Relaxed structures from a DFT study of Mn on In's site in In2O3 (Ia-3)

They can include metastable forms and reference structures, such as a clean host or a free molecule. Learned potentials proposed many of the starting structures, and made any amorphous part.

A periodic cell (In63MnO96, charge +1, net moment 3 μB), relaxed in HSE06:
160
Lattice="-10.1395 0 10.1395 -10.1395 0 -10.1395 0 -10.1395 -10.1395" pbc="T T T"
In -10.524 -10.11 -17.77
O -9.003 -9.026 -16.782
O -11.876 -8.852 -16.474
In -10.17 -7.631 -15.593
In -7.615 -9.799 -15.204
O -13.63 -8.955 -14.088
O -11.254 -6.643 -14.072
O -9.04 -8.576 -14.03
O -6.264 -9.023 -13.638
In -12.672 -7.608 -12.68
In -7.606 -7.605 -12.674
In -10.481 -5.065 -12.684
O -11.329 -9.017 -11.707
O -8.947 -6.186 -11.711
O -14.09 -8.573 -11.336
O -3.957 -8.566 -11.277
O -6.171 -6.633 -11.319
O -11.706 -6.259 -11.284
O -11.256 -3.498 -11.333
O -8.562 -8.942 -11.248
In -10.134 -7.603 -10.485
In -12.673 -9.796 -10.138
In -2.562 -9.756 -10.11
In -7.596 -5.41 -10.144
In -12.674 -4.724 -10.146
In -15.209 -7.607 -9.796
In -5.041 -7.579 -9.756
In -10.136 -2.525 -9.799
O -16.778 -8.951 -9.017
O -6.575 -8.945 -9.013
O -8.996 -6.635 -8.95
O -13.639 -6.262 -9.028
O -8.569 -3.876 -9.023
O -14.088 -3.502 -8.951
O -11.714 -1.137 -9.026
O -11.252 -8.568 -8.947
O -1.266 -8.403 -8.852
O -3.335 -6.357 -8.874
O -14.017 -9.028 -8.568
O -16.407 -6.19 -8.573
O -6.208 -6.183 -8.567
O -11.33 -3.925 -8.574
O -8.961 -1.1 -8.576
O -3.784 -8.875 -8.404
In -10.484 -10.138 -7.602
In -5.403 -10.119 -7.575
In -17.751 -7.608 -7.608
In -12.675 -7.604 -7.605
In -7.6 -7.601 -7.601
Mn -2.536 -7.604 -7.605
In -14.867 -5.071 -7.607
In -9.795 -5.063 -7.606
In -4.687 -5.099 -7.579
In -12.679 -2.529 -7.608
In -7.606 -2.535 -7.605
O -1.288 -6.334 -6.806
O -14.026 -1.121 -6.65
O -8.944 -9.019 -6.636
O -11.333 -6.181 -6.641
O -16.413 -3.961 -6.637
O -6.25 -3.969 -6.633
O -3.806 -6.805 -6.357
O -16.354 -8.574 -6.259
O -6.192 -8.559 -6.254
O -14.099 -6.641 -6.262
O -9.031 -3.491 -6.267
O -11.267 -1.504 -6.264
O -11.711 -8.946 -6.181
O -18.776 -6.264 -6.196
O -8.573 -6.258 -6.192
O -13.643 -3.873 -6.19
O -3.497 -3.932 -6.183
O -6.642 -1.193 -6.186
In -10.142 -7.602 -5.413
In -15.22 -2.544 -5.412
In -5.076 -2.544 -5.41
In -7.614 -9.798 -5.06
In -2.51 -5.453 -5.099
In -12.678 -5.413 -5.071
In -17.761 -4.731 -5.075
In -7.607 -4.726 -5.069
In -12.705 -0.332 -5.091
In -15.217 -7.606 -4.724
In -5.05 -7.634 -4.738
In -10.146 -2.518 -4.732
O -16.789 -6.267 -3.961
O -6.622 -6.274 -3.972
O -11.707 -3.867 -3.961
O -1.565 -3.891 -3.97
O -8.577 -1.194 -3.952
O -13.645 -8.95 -3.925
O -9.032 -8.573 -3.867
O -11.261 -6.636 -3.873
O -16.331 -3.511 -3.876
O -6.188 -3.506 -3.876
O -14.1 -1.567 -3.881
O -3.955 -1.571 -3.876
O -3.876 -6.196 -3.566
O -6.259 -9.029 -3.503
O -14.022 -6.192 -3.503
O -19.086 -3.953 -3.506
O -8.947 -3.949 -3.511
O -11.345 -1.098 -3.518
In -5.409 -5.075 -2.551
In -9.802 -10.134 -2.519
In -12.679 -7.601 -2.529
In -7.606 -7.605 -2.535
In -15.554 -5.069 -2.536
In -10.482 -5.06 -2.544
In -17.743 -2.533 -2.537
In -12.675 -2.535 -2.535
In -7.607 -2.537 -2.533
In -2.536 -2.535 -2.535
In -14.868 -0.01 -2.526
In -9.797 0 -2.533
In -4.73 -0.005 -2.526
O -8.952 -6.18 -1.567
O -14.005 -3.971 -1.551
O -3.873 -3.961 -1.578
O -16.404 -1.12 -1.558
O -6.265 -1.117 -1.564
O -11.335 -9.013 -1.504
O -6.179 -6.637 -1.203
O -11.25 -3.502 -1.188
O -19.163 -1.563 -1.194
O -9.02 -1.558 -1.193
O -8.589 -8.935 -1.098
O -11.721 -6.254 -1.121
O -16.774 -3.876 -1.117
O -6.629 -3.876 -1.12
O -13.643 -1.203 -1.108
O -3.507 -1.179 -1.1
In -10.161 -7.575 -0.332
In -15.205 -2.551 -0.338
In -5.071 -2.536 -0.344
In -7.597 -5.411 -0.01
In -12.645 -4.737 0.021
In -17.743 -0.344 0
In -7.589 -0.338 0.005
In -10.131 -2.526 0.342
O -8.573 -3.881 1.11
O -11.707 -1.197 1.12
O -9.019 -6.65 1.184
O -14.084 -3.566 1.195
O -16.319 -1.578 1.197
O -6.169 -1.551 1.205
O -11.325 -3.948 1.581
O -8.938 -1.108 1.567
In -9.808 -5.09 2.505
In -12.672 -2.541 2.538
In -7.606 -2.535 2.535
In -15.556 -0.006 2.536
O -14.021 -1.144 3.504
O -9.042 -3.518 3.865
O -11.262 -1.567 3.881
O -6.638 -1.188 3.96
In -12.676 -0.345 5.076
In -10.14 -2.533 5.413
O -8.582 -1.193 6.19
O -11.338 -1.109 6.648

A periodic cell (In63MnO96, net moment 4 μB), relaxed in HSE06:
160
Lattice="-10.1395 0 10.1395 -10.1395 0 -10.1395 0 -10.1395 -10.1395" pbc="T T T"
In -10.502 -10.108 -17.708
O -9.061 -8.874 -16.686
O -11.749 -8.984 -16.321
Mn -10.14 -7.605 -15.459
In -7.647 -9.757 -15.227
O -13.652 -8.954 -14.083
O -9.116 -8.489 -14.088
O -11.164 -6.72 -14.089
O -6.307 -9.018 -13.65
In -9.815 -10.134 -12.689
In -4.741 -10.136 -12.682
In -12.661 -7.628 -12.692
In -7.62 -7.58 -12.692
In -10.465 -5.074 -12.689
O -11.337 -9.029 -11.702
O -8.943 -6.179 -11.702
O -8.581 -8.943 -11.302
O -14.092 -8.576 -11.327
O -3.961 -8.574 -11.341
O -6.189 -6.633 -11.327
O -11.7 -6.266 -11.303
O -11.248 -3.505 -11.335
In -10.14 -7.604 -10.49
In -12.667 -4.73 -10.152
In -12.681 -9.802 -10.131
In -2.537 -9.8 -10.143
In -7.6 -5.406 -10.131
In -15.216 -7.605 -9.793
In -5.065 -7.604 -9.793
In -10.146 -2.52 -9.783
O -16.796 -8.932 -9.002
O -6.65 -8.941 -9.034
O -11.256 -8.576 -8.951
O -1.119 -8.578 -8.959
O -9.025 -6.632 -8.95
O -13.63 -6.267 -9.034
O -3.485 -6.276 -9.002
O -8.573 -3.861 -9.018
O -14.089 -3.507 -8.955
O -11.707 -1.192 -9.018
O -14.022 -9.026 -8.566
O -3.884 -9.031 -8.582
O -16.396 -6.177 -8.582
O -6.258 -6.182 -8.567
O -11.332 -3.96 -8.579
O -8.95 -1.075 -8.533
In -15.566 -10.133 -7.597
In -17.766 -7.569 -7.581
In -12.676 -7.605 -7.605
In -7.604 -7.604 -7.605
In -2.514 -7.64 -7.582
In -14.862 -5.066 -7.612
In -9.795 -5.066 -7.603
In -4.715 -5.076 -7.597
In -12.674 -2.538 -7.607
In -7.61 -2.524 -7.595
O -8.948 -9.021 -6.637
O -11.332 -6.187 -6.637
O -16.392 -3.938 -6.642
O -6.253 -3.945 -6.635
O -14.027 -1.131 -6.642
O -1.081 -6.334 -6.547
O -16.35 -8.567 -6.263
O -6.18 -8.568 -6.269
O -14.1 -6.64 -6.268
O -3.931 -6.641 -6.263
O -9.019 -3.505 -6.257
O -11.255 -1.589 -6.261
O -11.71 -8.947 -6.185
O -8.57 -6.261 -6.185
O -18.671 -6.225 -6.181
O -13.638 -3.883 -6.188
O -3.482 -3.894 -6.177
O -6.659 -1.175 -6.177
In -10.14 -7.604 -5.415
In -15.21 -2.534 -5.416
In -5.07 -2.534 -5.415
In -7.604 -9.792 -5.07
In -2.494 -5.452 -5.088
In -12.677 -5.417 -5.07
In -17.736 -4.714 -5.072
In -7.6 -4.722 -5.069
In -12.684 -0.355 -5.072
In -15.223 -7.599 -4.729
In -5.058 -7.61 -4.729
In -10.147 -2.537 -4.723
O -13.666 -8.949 -3.961
O -6.614 -6.259 -3.961
O -1.551 -3.915 -3.954
O -8.59 -1.155 -3.954
O -9.022 -8.568 -3.878
O -11.258 -6.64 -3.878
O -16.768 -6.255 -3.944
O -11.709 -3.883 -3.943
O -16.322 -3.499 -3.871
O -6.188 -3.498 -3.876
O -14.098 -1.571 -3.871
O -3.953 -1.572 -3.876
O -6.264 -9.021 -3.506
O -14.017 -6.187 -3.505
O -3.834 -6.191 -3.51
O -19.076 -3.943 -3.497
O -8.947 -3.941 -3.503
O -11.344 -1.126 -3.497
In -9.795 -10.138 -2.533
In -12.68 -7.607 -2.539
In -7.601 -7.601 -2.538
In -15.55 -5.067 -2.528
In -10.486 -5.07 -2.533
In -5.4 -5.072 -2.542
In -17.741 -2.527 -2.525
In -12.679 -2.542 -2.525
In -7.609 -2.525 -2.537
In -2.532 -2.544 -2.537
In -14.87 -0.002 -2.528
O -11.338 -9.027 -1.577
O -8.942 -6.181 -1.576
O -14.014 -3.96 -1.554
O -3.872 -3.958 -1.573
O -16.406 -1.109 -1.554
O -6.269 -1.111 -1.573
O -6.179 -6.634 -1.202
O -11.256 -3.511 -1.175
O -19.163 -1.558 -1.175
O -9.032 -1.564 -1.195
O -8.573 -8.94 -1.119
O -11.707 -6.268 -1.119
O -16.774 -3.87 -1.108
O -6.633 -3.873 -1.123
O -13.646 -1.199 -1.108
O -3.508 -1.196 -1.123
In -10.14 -7.604 -0.347
In -15.21 -2.535 -0.332
In -5.07 -2.534 -0.347
In -7.604 -5.408 -0.004
In -12.669 -4.738 0.014
In -17.751 -0.331 0.014
In -7.613 -0.339 -0.012
In -10.135 -2.549 0.356
O -8.574 -3.877 1.122
O -11.707 -1.207 1.121
O -9.022 -6.631 1.18
O -14.09 -3.508 1.201
O -16.331 -1.561 1.2
O -6.191 -1.562 1.184
O -11.33 -3.993 1.606
O -8.949 -1.109 1.561
In -12.67 -2.545 2.544
In -7.606 -2.531 2.532
In -10.485 -0.003 2.537
In -5.418 -0.003 2.528
In -9.779 -5.1 2.571
O -14.027 -1.124 3.505
O -9.025 -3.48 3.878
O -11.261 -1.564 3.882
O -6.643 -1.186 3.952
In -12.681 -0.346 5.07
In -10.133 -2.532 5.417
O -8.572 -1.186 6.197
O -11.333 -1.128 6.636

A periodic cell (In63MnO96, charge +1, net moment 3 μB), relaxed in DD-r2SCAN (23.2% exact exchange):
160
Lattice="-10.079 0 10.079 -10.079 0 -10.079 0 -10.079 -10.079" pbc="T T T"
In -10.459 -10.05 -17.664
O -8.946 -8.975 -16.68
O -11.805 -8.799 -16.371
In -10.11 -7.587 -15.496
In -7.57 -9.742 -15.113
O -13.548 -8.899 -14.006
O -11.185 -6.603 -13.984
O -8.99 -8.524 -13.942
O -6.23 -8.973 -13.556
In -12.597 -7.562 -12.603
In -7.56 -7.56 -12.598
In -10.417 -5.035 -12.607
O -11.264 -8.966 -11.636
O -8.891 -6.146 -11.64
O -14.009 -8.521 -11.27
O -6.131 -6.595 -11.253
O -11.186 -3.477 -11.268
O -8.511 -8.887 -11.177
O -3.936 -8.517 -11.212
O -11.636 -6.223 -11.212
In -10.074 -7.558 -10.421
In -12.597 -9.738 -10.077
In -7.551 -5.377 -10.083
In -12.598 -4.697 -10.084
In -2.548 -9.7 -10.048
In -15.119 -7.562 -9.737
In -5.011 -7.532 -9.699
In -10.075 -2.511 -9.741
O -16.678 -8.895 -8.965
O -6.536 -8.89 -8.963
O -13.558 -6.228 -8.976
O -8.518 -3.85 -8.972
O -11.643 -1.134 -8.974
O -11.182 -8.517 -8.89
O -8.946 -6.596 -8.894
O -14.006 -3.482 -8.894
O -1.254 -8.354 -8.798
O -3.315 -6.32 -8.825
O -13.931 -8.978 -8.516
O -16.311 -6.15 -8.52
O -6.174 -6.144 -8.516
O -11.264 -3.906 -8.522
O -8.905 -1.09 -8.523
O -3.76 -8.826 -8.353
In -17.645 -7.562 -7.56
In -12.6 -7.56 -7.558
In -7.555 -7.557 -7.556
Mn -2.521 -7.559 -7.558
In -14.778 -5.041 -7.561
In -9.737 -5.034 -7.56
In -12.602 -2.515 -7.561
In -7.56 -2.52 -7.558
In -5.369 -10.059 -7.531
In -4.662 -5.07 -7.531
O -1.281 -6.293 -6.764
O -8.888 -8.969 -6.597
O -11.268 -6.141 -6.601
O -16.317 -3.941 -6.597
O -6.215 -3.95 -6.593
O -13.939 -1.112 -6.61
O -3.787 -6.765 -6.319
O -16.253 -8.523 -6.222
O -6.152 -8.507 -6.219
O -14.018 -6.602 -6.227
O -18.664 -6.229 -6.154
O -8.522 -6.224 -6.152
O -8.98 -3.471 -6.231
O -11.195 -1.496 -6.228
O -11.642 -8.891 -6.14
O -3.478 -3.906 -6.143
O -13.561 -3.848 -6.149
O -6.603 -1.19 -6.145
In -10.081 -7.557 -5.38
In -15.128 -2.528 -5.379
In -5.045 -2.53 -5.376
In -2.494 -5.419 -5.068
In -12.628 -0.329 -5.059
In -7.568 -9.739 -5.03
In -12.603 -5.381 -5.039
In -17.655 -4.704 -5.044
In -7.563 -4.699 -5.038
In -15.125 -7.561 -4.696
In -5.02 -7.587 -4.71
In -10.085 -2.504 -4.703
O -6.583 -6.24 -3.95
O -13.564 -8.896 -3.905
O -16.689 -6.232 -3.939
O -1.556 -3.865 -3.949
O -11.638 -3.842 -3.939
O -16.23 -3.49 -3.851
O -14.018 -1.558 -3.855
O -8.526 -1.19 -3.93
O -8.981 -8.521 -3.841
O -11.191 -6.598 -3.847
O -6.149 -3.486 -3.849
O -3.935 -1.563 -3.849
O -6.224 -8.978 -3.481
O -13.935 -6.153 -3.48
O -3.851 -6.155 -3.543
O -18.97 -3.932 -3.484
O -8.892 -3.929 -3.489
O -11.28 -1.089 -3.496
In -9.745 -10.074 -2.503
In -12.602 -7.558 -2.513
In -7.56 -7.56 -2.519
In -15.46 -5.039 -2.522
In -10.42 -5.031 -2.527
In -5.376 -5.045 -2.535
In -17.637 -2.518 -2.521
In -12.6 -2.52 -2.519
In -7.562 -2.522 -2.517
In -2.521 -2.52 -2.519
In -14.779 -0.009 -2.511
In -9.739 -0.001 -2.516
In -4.703 -0.005 -2.509
O -8.897 -6.141 -1.557
O -3.848 -3.94 -1.568
O -6.23 -1.109 -1.553
O -11.27 -8.964 -1.494
O -13.919 -3.952 -1.541
O -16.307 -1.111 -1.549
O -6.14 -6.598 -1.197
O -11.181 -3.482 -1.182
O -19.051 -1.554 -1.188
O -8.97 -1.55 -1.187
O -8.537 -8.879 -1.087
O -11.652 -6.221 -1.111
O -16.673 -3.851 -1.108
O -6.59 -3.852 -1.11
O -13.561 -1.198 -1.098
O -3.486 -1.175 -1.089
In -10.1 -7.532 -0.328
In -15.114 -2.536 -0.334
In -5.041 -2.523 -0.34
In -7.552 -5.38 -0.008
In -12.572 -4.711 0.021
In -17.636 -0.341 0
In -7.545 -0.336 0.006
In -10.071 -2.512 0.341
O -8.523 -3.857 1.102
O -11.638 -1.192 1.112
O -8.968 -6.612 1.182
O -14.005 -3.545 1.191
O -16.219 -1.569 1.193
O -6.129 -1.543 1.201
O -11.261 -3.928 1.573
O -8.883 -1.1 1.559
In -9.751 -5.06 2.493
In -12.598 -2.526 2.523
In -7.56 -2.52 2.521
In -15.462 -0.006 2.522
In -10.421 0 2.524
O -13.936 -1.134 3.485
O -8.992 -3.497 3.841
O -11.193 -1.558 3.856
O -6.598 -1.183 3.939
In -12.601 -0.343 5.046
In -10.079 -2.517 5.381
O -8.53 -1.188 6.151
O -11.273 -1.1 6.609

A periodic cell (In63MnO96, net moment 4 μB), relaxed in DD-r2SCAN (23.2% exact exchange):
160
Lattice="-10.079 0 10.079 -10.079 0 -10.079 0 -10.079 -10.079" pbc="T T T"
In -10.438 -10.049 -17.602
O -9.001 -8.829 -16.589
O -11.676 -8.925 -16.217
Mn -10.08 -7.56 -15.368
In -7.6 -9.702 -15.136
O -13.57 -8.899 -14.001
O -9.062 -8.443 -13.999
O -11.097 -6.677 -13.999
O -6.271 -8.968 -13.567
In -9.756 -10.074 -12.613
In -4.713 -10.076 -12.605
In -12.585 -7.582 -12.616
In -7.574 -7.537 -12.616
In -10.403 -5.045 -12.613
O -11.271 -8.978 -11.632
O -8.888 -6.141 -11.631
O -14.01 -8.524 -11.261
O -3.941 -8.523 -11.275
O -6.149 -6.595 -11.261
O -11.178 -3.484 -11.269
O -8.529 -8.888 -11.23
O -11.631 -6.231 -11.23
In -10.08 -7.559 -10.425
In -12.604 -9.744 -10.071
In -2.522 -9.742 -10.082
In -7.555 -5.374 -10.071
In -12.591 -4.703 -10.09
In -15.124 -7.56 -9.734
In -5.035 -7.559 -9.734
In -10.085 -2.506 -9.725
O -16.695 -8.878 -8.951
O -6.61 -8.886 -8.982
O -13.549 -6.232 -8.982
O -3.465 -6.241 -8.951
O -8.522 -3.837 -8.967
O -11.637 -1.187 -8.966
O -11.185 -8.525 -8.894
O -1.109 -8.527 -8.903
O -8.974 -6.594 -8.893
O -14.008 -3.486 -8.899
O -13.936 -8.975 -8.515
O -3.858 -8.98 -8.529
O -16.301 -6.139 -8.529
O -6.224 -6.143 -8.515
O -11.267 -3.939 -8.527
O -8.894 -1.068 -8.482
In -15.471 -10.073 -7.551
In -12.6 -7.56 -7.559
In -7.559 -7.559 -7.559
In -14.775 -5.036 -7.565
In -9.738 -5.036 -7.556
In -4.688 -5.046 -7.551
In -12.599 -2.523 -7.561
In -2.499 -7.593 -7.536
In -17.66 -7.526 -7.536
In -7.564 -2.51 -7.55
O -8.892 -8.971 -6.597
O -11.267 -6.148 -6.597
O -16.297 -3.919 -6.601
O -6.219 -3.925 -6.595
O -13.941 -1.12 -6.601
O -1.079 -6.289 -6.511
O -16.249 -8.517 -6.227
O -6.14 -8.517 -6.233
O -14.019 -6.601 -6.232
O -3.911 -6.602 -6.227
O -8.969 -3.484 -6.221
O -11.185 -1.578 -6.226
O -11.64 -8.892 -6.144
O -18.562 -6.194 -6.138
O -8.519 -6.227 -6.144
O -13.556 -3.857 -6.147
O -3.462 -3.868 -6.136
O -6.618 -1.172 -6.136
In -10.08 -7.559 -5.381
In -15.119 -2.52 -5.382
In -5.04 -2.52 -5.381
In -2.48 -5.417 -5.057
In -7.558 -9.735 -5.039
In -12.601 -5.384 -5.039
In -17.631 -4.687 -5.04
In -7.555 -4.696 -5.038
In -12.608 -0.352 -5.04
In -15.132 -7.554 -4.7
In -5.027 -7.565 -4.7
In -10.086 -2.522 -4.694
O -13.584 -8.894 -3.939
O -8.971 -8.518 -3.852
O -11.188 -6.601 -3.852
O -16.668 -6.22 -3.922
O -6.576 -6.225 -3.939
O -11.64 -3.857 -3.922
O -1.542 -3.887 -3.933
O -8.538 -1.152 -3.932
O -16.222 -3.478 -3.844
O -6.148 -3.477 -3.85
O -14.017 -1.562 -3.844
O -3.933 -1.562 -3.85
O -6.229 -8.971 -3.484
O -3.81 -6.15 -3.488
O -13.931 -6.147 -3.483
O -18.96 -3.923 -3.474
O -8.892 -3.922 -3.481
O -11.278 -1.116 -3.475
In -9.737 -10.078 -2.517
In -12.604 -7.562 -2.523
In -7.555 -7.556 -2.523
In -15.457 -5.038 -2.512
In -10.423 -5.041 -2.517
In -5.367 -5.043 -2.526
In -17.635 -2.513 -2.509
In -12.603 -2.527 -2.509
In -7.564 -2.511 -2.521
In -2.516 -2.528 -2.521
In -14.782 -0.002 -2.512
O -11.272 -8.976 -1.567
O -8.887 -6.142 -1.566
O -3.846 -3.937 -1.563
O -6.234 -1.102 -1.563
O -13.928 -3.94 -1.544
O -16.31 -1.1 -1.544
O -6.139 -6.595 -1.196
O -11.186 -3.49 -1.17
O -8.981 -1.555 -1.19
O -19.052 -1.55 -1.17
O -8.521 -8.885 -1.109
O -11.638 -6.233 -1.109
O -16.674 -3.846 -1.098
O -6.593 -3.848 -1.113
O -13.564 -1.194 -1.098
O -3.486 -1.191 -1.113
In -10.08 -7.559 -0.344
In -15.119 -2.52 -0.328
In -5.04 -2.52 -0.344
In -7.558 -5.376 -0.003
In -12.593 -4.71 0.014
In -17.645 -0.329 0.014
In -7.568 -0.337 -0.011
In -10.075 -2.534 0.354
O -8.522 -3.853 1.113
O -11.637 -1.202 1.112
O -8.971 -6.592 1.176
O -14.009 -3.487 1.197
O -16.23 -1.552 1.197
O -6.151 -1.554 1.18
O -11.266 -3.972 1.596
O -8.893 -1.1 1.553
In -12.595 -2.53 2.529
In -7.56 -2.517 2.518
In -10.422 -0.003 2.523
In -5.385 -0.003 2.514
In -9.721 -5.07 2.556
O -13.94 -1.114 3.484
O -8.974 -3.461 3.854
O -11.19 -1.555 3.858
O -6.603 -1.183 3.932
In -12.604 -0.343 5.041
In -10.073 -2.518 5.385
O -8.52 -1.182 6.157
O -11.268 -1.117 6.598

A periodic cell (In63MnO96, charge +1, net moment 3 μB), relaxed in r2SCAN:
160
Lattice="-10.1569 0 10.1569 -10.1569 0 -10.1569 0 -10.1569 -10.1569" pbc="T T T"
In -10.541 -10.126 -17.803
O -9.016 -9.044 -16.811
O -11.898 -8.871 -16.5
In -10.189 -7.647 -15.618
In -7.628 -9.817 -15.23
O -13.652 -8.969 -14.112
O -9.057 -8.589 -14.052
O -11.272 -6.656 -14.092
O -6.277 -9.041 -13.659
In -12.695 -7.62 -12.701
In -7.619 -7.618 -12.695
In -10.498 -5.074 -12.705
O -11.35 -9.034 -11.728
O -8.961 -6.195 -11.731
O -14.116 -8.586 -11.356
O -11.274 -3.503 -11.353
O -8.576 -8.957 -11.266
O -3.966 -8.58 -11.298
O -6.181 -6.647 -11.339
O -11.727 -6.27 -11.301
In -10.152 -7.616 -10.502
In -12.694 -9.813 -10.155
In -7.609 -5.419 -10.161
In -12.696 -4.733 -10.162
In -2.569 -9.774 -10.125
In -15.236 -7.621 -9.812
In -5.048 -7.589 -9.773
In -10.153 -2.53 -9.816
O -16.808 -8.965 -9.033
O -6.587 -8.959 -9.032
O -11.27 -8.582 -8.96
O -9.014 -6.648 -8.964
O -13.662 -6.275 -9.044
O -8.583 -3.882 -9.04
O -14.113 -3.507 -8.964
O -11.735 -1.143 -9.043
O -1.266 -8.417 -8.869
O -3.339 -6.366 -8.89
O -14.041 -9.046 -8.581
O -16.436 -6.2 -8.585
O -6.222 -6.192 -8.58
O -11.35 -3.934 -8.587
O -8.975 -1.101 -8.588
O -3.792 -8.892 -8.416
In -5.411 -10.137 -7.589
In -17.782 -7.621 -7.619
In -12.697 -7.618 -7.617
In -7.613 -7.615 -7.615
Mn -2.54 -7.618 -7.617
In -14.892 -5.08 -7.62
In -9.812 -5.073 -7.619
In -4.696 -5.11 -7.588
In -12.699 -2.534 -7.619
In -7.619 -2.54 -7.617
O -1.288 -6.344 -6.818
O -11.354 -6.19 -6.653
O -14.048 -1.123 -6.662
O -8.958 -9.036 -6.649
O -16.441 -3.97 -6.649
O -6.262 -3.978 -6.646
O -3.814 -6.819 -6.364
O -16.381 -8.588 -6.269
O -6.202 -8.573 -6.266
O -14.125 -6.654 -6.273
O -9.048 -3.497 -6.278
O -11.282 -1.508 -6.276
O -11.733 -8.961 -6.19
O -18.807 -6.277 -6.202
O -8.586 -6.271 -6.201
O -13.665 -3.879 -6.198
O -3.503 -3.936 -6.191
O -6.655 -1.197 -6.194
In -10.159 -7.615 -5.422
In -15.245 -2.548 -5.421
In -5.084 -2.549 -5.418
In -7.627 -9.814 -5.068
In -2.511 -5.462 -5.109
In -12.7 -5.424 -5.078
In -17.792 -4.74 -5.083
In -7.621 -4.734 -5.077
In -12.725 -0.332 -5.098
In -15.242 -7.62 -4.731
In -5.059 -7.645 -4.746
In -10.163 -2.523 -4.739
O -16.819 -6.279 -3.968
O -6.636 -6.286 -3.979
O -11.729 -3.874 -3.968
O -1.569 -3.896 -3.977
O -8.591 -1.198 -3.959
O -13.667 -8.966 -3.933
O -9.049 -8.586 -3.872
O -11.279 -6.65 -3.878
O -16.357 -3.516 -3.882
O -6.198 -3.511 -3.88
O -14.125 -1.571 -3.887
O -3.964 -1.576 -3.88
O -3.881 -6.203 -3.57
O -6.27 -9.045 -3.507
O -14.044 -6.202 -3.506
O -19.118 -3.96 -3.51
O -8.962 -3.958 -3.515
O -11.366 -1.099 -3.522
In -5.418 -5.084 -2.554
In -9.819 -10.152 -2.522
In -12.7 -7.616 -2.533
In -7.619 -7.618 -2.538
In -15.581 -5.078 -2.541
In -10.501 -5.07 -2.546
In -17.773 -2.537 -2.541
In -12.697 -2.54 -2.538
In -7.621 -2.542 -2.536
In -2.54 -2.54 -2.538
In -14.893 -0.009 -2.53
In -9.814 -0.001 -2.536
In -4.739 -0.005 -2.529
O -8.967 -6.191 -1.57
O -14.029 -3.98 -1.555
O -3.879 -3.969 -1.581
O -16.432 -1.121 -1.562
O -6.277 -1.119 -1.567
O -11.356 -9.033 -1.507
O -6.189 -6.65 -1.204
O -11.269 -3.508 -1.19
O -19.196 -1.568 -1.196
O -9.037 -1.563 -1.195
O -8.602 -8.95 -1.098
O -11.743 -6.267 -1.121
O -16.804 -3.881 -1.118
O -6.642 -3.883 -1.12
O -13.665 -1.206 -1.108
O -3.511 -1.183 -1.1
In -10.179 -7.591 -0.331
In -15.231 -2.556 -0.338
In -5.08 -2.542 -0.343
In -7.611 -5.422 -0.008
In -12.67 -4.747 0.022
In -17.773 -0.345 0
In -7.603 -0.339 0.006
In -10.149 -2.531 0.344
O -8.588 -3.888 1.113
O -11.73 -1.2 1.122
O -9.036 -6.664 1.189
O -14.112 -3.571 1.199
O -16.346 -1.582 1.201
O -6.178 -1.556 1.208
O -11.346 -3.956 1.586
O -8.953 -1.11 1.572
In -9.826 -5.1 2.513
In -12.695 -2.545 2.543
In -7.619 -2.54 2.54
In -15.583 -0.006 2.542
In -10.503 0 2.543
O -14.045 -1.145 3.51
O -9.059 -3.523 3.872
O -11.281 -1.572 3.887
O -6.65 -1.191 3.968
In -12.699 -0.346 5.085
In -10.157 -2.537 5.424
O -8.595 -1.196 6.2
O -11.358 -1.11 6.661
